Relaxed surfaces of MnO2 (Pbcn)

Miller indices refer to the conventional cell with roughly a = 4.4 Å, b = 5.3 Å, c = 4.7 Å. A slab's termination, or an adsorbate's site, needn't be the most stable one. Unless it was free, the lattice is the bulk crystal's, which may come from another functional.

A (110) slab with H added as an adsorbate (1 H, 24 Mn and 48 O atoms, net moment 1 μB), relaxed in r2SCAN+U with the first 24 atoms held:
73
Lattice="4.8105 6.8228 0 -4.8105 6.8228 0 0 0 23.2666" pbc="T T F"
O 0.281 2.838 5.911
O -2.694 6.251 5.912
O 2.117 6.25 5.912
O 0.281 9.663 5.911
O -2.039 3.759 6.544
O -0.374 7.17 6.545
O 4.436 7.17 6.545
O -2.038 10.581 6.545
Mn -1.145 2.113 6.684
Mn -1.268 5.525 6.684
Mn 3.543 5.525 6.684
Mn -1.145 8.936 6.683
Mn 1.182 3.277 7.434
O 0.399 4.983 7.374
Mn -3.595 6.688 7.435
Mn 1.216 6.688 7.435
O -2.811 8.395 7.375
O 1.998 8.395 7.374
Mn 1.182 10.1 7.434
O 0.4 11.806 7.375
O -0.379 2.528 8.238
O -2.035 5.937 8.239
O 2.776 5.938 8.239
O -0.378 9.349 8.239
O 2.03 3.553 9.21
O -4.452 6.966 9.21
O 0.361 6.969 9.214
O 2.035 10.381 9.198
Mn -1.225 2.826 9.946
Mn -1.242 9.654 9.943
O -0.386 4.513 9.967
Mn -1.186 6.234 9.956
Mn 3.616 6.235 9.951
O -2.034 7.925 9.991
O 2.776 7.924 9.981
O -0.388 11.337 9.983
O 0.37 2.302 10.77
O -2.792 5.724 10.779
O 2.016 5.728 10.79
Mn -3.641 7.413 10.806
Mn 1.174 7.415 10.813
O 0.376 9.139 10.778
Mn 1.23 10.818 10.791
Mn 1.195 4.005 10.851
O -2.037 3.273 11.545
O -0.372 6.682 11.571
O 4.43 6.682 11.559
O -2.031 10.099 11.574
O 0.416 4.229 12.503
O -2.79 7.723 12.536
O 2.022 7.724 12.531
O 0.387 11.147 12.517
Mn -1.114 3.579 13.316
Mn -1.213 6.986 13.332
Mn 3.571 6.971 13.317
Mn -1.143 10.424 13.267
O -0.388 1.839 13.407
O -1.98 5.275 13.371
O 2.824 5.27 13.394
O -0.409 8.706 13.379
Mn -3.579 8.045 14.09
Mn 1.265 8.178 14.082
Mn 1.184 11.528 14.074
Mn 1.156 4.845 14.234
O -4.454 6.457 14.218
O 2.065 9.913 14.209
O 0.334 6.59 14.293
O 2.131 3.024 14.419
O -0.264 10.808 14.839
O -0.304 4.025 14.882
O -2.14 7.372 14.88
O 2.679 7.411 14.852
H -2.164 9.701 15.231

A (110) slab with H added as an adsorbate (1 H, 24 Mn and 48 O atoms, net moment 1 μB), relaxed in r2SCAN+U with the first 24 atoms held:
73
Lattice="4.8105 6.8228 0 -4.8105 6.8228 0 0 0 23.2666" pbc="T T F"
O 0.281 2.838 5.911
O -2.694 6.251 5.912
O 2.117 6.25 5.912
O 0.281 9.663 5.911
O -2.039 3.759 6.544
O -0.374 7.17 6.545
O 4.436 7.17 6.545
O -2.038 10.581 6.545
Mn -1.145 2.113 6.684
Mn -1.268 5.525 6.684
Mn 3.543 5.525 6.684
Mn -1.145 8.936 6.683
Mn 1.182 3.277 7.434
O 0.399 4.983 7.374
Mn -3.595 6.688 7.435
Mn 1.216 6.688 7.435
O -2.811 8.395 7.375
O 1.998 8.395 7.374
Mn 1.182 10.1 7.434
O 0.4 11.806 7.375
O -0.379 2.528 8.238
O -2.035 5.937 8.239
O 2.776 5.938 8.239
O -0.378 9.349 8.239
O 2.028 3.56 9.201
O -4.45 6.97 9.208
O 0.361 6.971 9.216
O 2.021 10.369 9.21
Mn -1.25 2.835 9.949
Mn -1.196 6.236 9.949
Mn 3.622 6.231 9.947
Mn -1.23 9.655 9.941
O -0.394 4.517 9.983
O -2.033 7.924 9.977
O 2.772 7.923 9.985
O -0.391 11.333 9.951
O 0.374 2.314 10.776
Mn 1.213 3.995 10.802
O -2.791 5.727 10.785
O 2.016 5.725 10.775
Mn -3.631 7.415 10.804
Mn 1.179 7.414 10.812
O 0.353 9.123 10.809
Mn 1.189 10.825 10.856
O -2.045 10.098 11.542
O -2.045 3.267 11.568
O -0.377 6.685 11.572
O 4.443 6.683 11.554
O 0.364 4.305 12.523
O -2.756 7.694 12.527
O 2.045 7.727 12.537
O 0.372 11.102 12.466
Mn -1.188 3.534 13.336
O 2.801 5.306 13.328
Mn -1.22 6.869 13.303
Mn 3.642 6.973 13.306
Mn -1.154 10.513 13.271
O -0.374 1.854 13.365
O -1.981 5.239 13.41
O -0.442 8.7 13.612
Mn 1.144 4.71 14.071
Mn 1.373 8.108 14.133
Mn -3.528 8.159 14.069
O 2.06 3.095 14.185
O 0.39 6.475 14.224
O -4.428 6.55 14.26
O 2.084 9.837 14.282
Mn 1.182 11.582 14.263
H -0.921 8.629 14.489
O -0.257 3.971 14.857
O -2.082 7.415 14.858
O 2.754 7.351 14.869
O -0.359 10.87 14.866

A (110) slab with H added as an adsorbate (1 H, 24 Mn and 48 O atoms, net moment 1 μB), relaxed in r2SCAN+U with the first 24 atoms held:
73
Lattice="4.8105 6.8228 0 -4.8105 6.8228 0 0 0 23.2666" pbc="T T F"
O 0.281 2.838 5.911
O -2.694 6.251 5.912
O 2.117 6.25 5.912
O 0.281 9.663 5.911
O -2.039 3.759 6.544
O -0.374 7.17 6.545
O 4.436 7.17 6.545
O -2.038 10.581 6.545
Mn -1.145 2.113 6.684
Mn -1.268 5.525 6.684
Mn 3.543 5.525 6.684
Mn -1.145 8.936 6.683
Mn 1.182 3.277 7.434
O 0.399 4.983 7.374
Mn -3.595 6.688 7.435
Mn 1.216 6.688 7.435
O -2.811 8.395 7.375
O 1.998 8.395 7.374
Mn 1.182 10.1 7.434
O 0.4 11.806 7.375
O -0.379 2.528 8.238
O -2.035 5.937 8.239
O 2.776 5.938 8.239
O -0.378 9.349 8.239
O 2.028 3.554 9.206
O -4.451 6.965 9.209
O 0.359 6.968 9.219
O 2.026 10.383 9.201
Mn -1.231 2.836 9.943
Mn -1.195 6.231 9.946
Mn -1.248 9.658 9.945
O -0.394 4.516 9.95
Mn 3.616 6.23 9.952
O -2.034 7.923 9.986
O 2.773 7.923 9.979
O -0.392 11.337 9.982
O 0.366 2.303 10.765
O -2.791 5.725 10.783
O 2.015 5.729 10.789
Mn -3.64 7.415 10.802
Mn 1.187 7.421 10.81
O 0.373 9.136 10.784
Mn 1.22 10.817 10.805
Mn 1.189 4.005 10.854
O -2.042 3.28 11.542
O -0.378 6.686 11.581
O 4.439 6.673 11.556
O -2.044 10.093 11.565
O 0.372 4.272 12.468
O -2.764 7.714 12.537
O 2.052 7.715 12.519
O 0.377 11.129 12.519
Mn -1.115 3.604 13.308
Mn 3.609 6.949 13.321
Mn -1.16 6.964 13.277
Mn -1.192 10.395 13.317
O -0.366 1.848 13.351
O -1.975 5.296 13.396
O 2.838 5.269 13.401
O -0.404 8.678 13.413
Mn -3.58 8.183 14.042
Mn 1.304 8.169 14.066
Mn 1.161 11.532 14.063
Mn 1.193 4.772 14.24
O -4.408 6.501 14.219
O 2.064 9.913 14.196
O 2.079 3.02 14.269
O 0.369 6.558 14.257
O 2.718 7.423 14.844
O -0.26 10.809 14.849
O -0.299 3.98 14.875
O -2.094 7.393 14.959
H -1.579 8.101 15.373

A (110) slab with H added as an adsorbate (1 H, 24 Mn and 48 O atoms, net moment 1 μB), relaxed in r2SCAN+U with the first 24 atoms held:
73
Lattice="4.8105 6.8228 0 -4.8105 6.8228 0 0 0 23.2666" pbc="T T F"
O 0.281 2.838 5.911
O -2.694 6.251 5.912
O 2.117 6.25 5.912
O 0.281 9.663 5.911
O -2.039 3.759 6.544
O -0.374 7.17 6.545
O 4.436 7.17 6.545
O -2.038 10.581 6.545
Mn -1.145 2.113 6.684
Mn -1.268 5.525 6.684
Mn 3.543 5.525 6.684
Mn -1.145 8.936 6.683
Mn 1.182 3.277 7.434
O 0.399 4.983 7.374
Mn -3.595 6.688 7.435
Mn 1.216 6.688 7.435
O -2.811 8.395 7.375
O 1.998 8.395 7.374
Mn 1.182 10.1 7.434
O 0.4 11.806 7.375
O -0.379 2.528 8.238
O -2.035 5.937 8.239
O 2.776 5.938 8.239
O -0.378 9.349 8.239
O 2.034 3.559 9.211
O -4.441 6.968 9.207
O 0.366 6.969 9.208
O 2.036 10.376 9.211
Mn -1.194 6.24 9.933
Mn 3.646 6.244 9.948
O -2.022 7.922 9.949
Mn -1.228 9.646 9.95
Mn -1.22 2.829 9.955
O -0.382 4.516 9.981
O 2.782 7.927 9.982
O -0.381 11.335 9.981
O 0.381 2.318 10.79
Mn 1.22 4.005 10.813
O -2.782 5.715 10.766
O 2.024 5.729 10.779
Mn 1.188 7.413 10.803
O 0.376 9.134 10.787
Mn 1.221 10.824 10.808
Mn -3.602 7.416 10.851
O -2.041 3.277 11.56
O -0.384 6.684 11.562
O 4.444 6.682 11.563
O -2.045 10.093 11.559
O 0.362 4.312 12.532
O -2.763 7.673 12.475
O 2.031 7.721 12.51
O 0.352 11.128 12.521
Mn -1.246 6.978 13.23
Mn -1.211 3.578 13.33
Mn 3.589 6.966 13.325
Mn -1.216 10.396 13.322
O -0.446 1.868 13.383
O -2.032 5.284 13.396
O 2.791 5.272 13.379
O -0.445 8.673 13.418
Mn 1.119 4.751 14.083
Mn 1.26 8.137 14.054
Mn 1.104 11.557 14.076
O 0.351 6.504 14.189
Mn -3.664 8.22 14.213
O 2.012 9.91 14.214
O 2.027 3.122 14.277
O -4.475 6.477 14.256
O 2.665 7.409 14.847
O -0.303 4.012 14.859
O -0.31 10.801 14.854
O -2.095 7.392 14.965
H -1.537 8.057 15.389

A (110) slab (24 Mn and 48 O atoms), relaxed in r2SCAN+U with the first 24 atoms held:
72
Lattice="4.8105 6.8228 0 -4.8105 6.8228 0 0 0 23.2666" pbc="T T F"
O 0.281 2.838 5.911
O -2.694 6.251 5.912
O 2.117 6.25 5.912
O 0.281 9.663 5.911
O -2.039 3.759 6.544
O -0.374 7.17 6.545
O 4.436 7.17 6.545
O -2.038 10.581 6.545
Mn -1.145 2.113 6.684
Mn -1.268 5.525 6.684
Mn 3.543 5.525 6.684
Mn -1.145 8.936 6.683
Mn 1.182 3.277 7.434
O 0.399 4.983 7.374
Mn -3.595 6.688 7.435
Mn 1.216 6.688 7.435
O -2.811 8.395 7.375
O 1.998 8.395 7.374
Mn 1.182 10.1 7.434
O 0.4 11.806 7.375
O -0.379 2.528 8.238
O -2.035 5.937 8.239
O 2.776 5.938 8.239
O -0.378 9.349 8.239
O 2.033 3.557 9.209
O -4.446 6.97 9.209
O 0.364 6.969 9.209
O 2.033 10.381 9.209
Mn -1.229 2.826 9.952
O -0.383 4.513 9.984
Mn -1.184 6.236 9.952
Mn 3.627 6.237 9.952
O -2.03 7.924 9.984
O 2.781 7.924 9.984
Mn -1.229 9.647 9.951
O -0.384 11.336 9.983
O 0.375 2.312 10.782
Mn 1.221 4 10.814
O -2.789 5.723 10.782
O 2.023 5.724 10.783
Mn -3.633 7.412 10.815
Mn 1.177 7.411 10.814
O 0.376 9.135 10.783
Mn 1.22 10.823 10.814
O -2.042 3.267 11.556
O -0.372 6.68 11.557
O 4.44 6.679 11.557
O -2.041 10.089 11.556
O 0.372 4.298 12.528
O -2.785 7.71 12.529
O 2.026 7.71 12.528
O 0.371 11.12 12.528
Mn -1.19 3.548 13.331
Mn -1.223 6.96 13.332
Mn 3.588 6.96 13.332
Mn -1.19 10.371 13.332
O -0.407 1.842 13.391
O -2.007 5.253 13.39
O 2.805 5.253 13.391
O -0.407 8.664 13.394
Mn 1.138 4.712 14.083
Mn -3.551 8.123 14.084
Mn 1.26 8.122 14.083
Mn 1.138 11.534 14.083
O 2.031 3.066 14.222
O -4.444 6.477 14.222
O 0.367 6.477 14.223
O 2.031 9.889 14.223
O -0.288 3.986 14.854
O -2.125 7.396 14.854
O 2.686 7.398 14.854
O -0.289 10.81 14.854
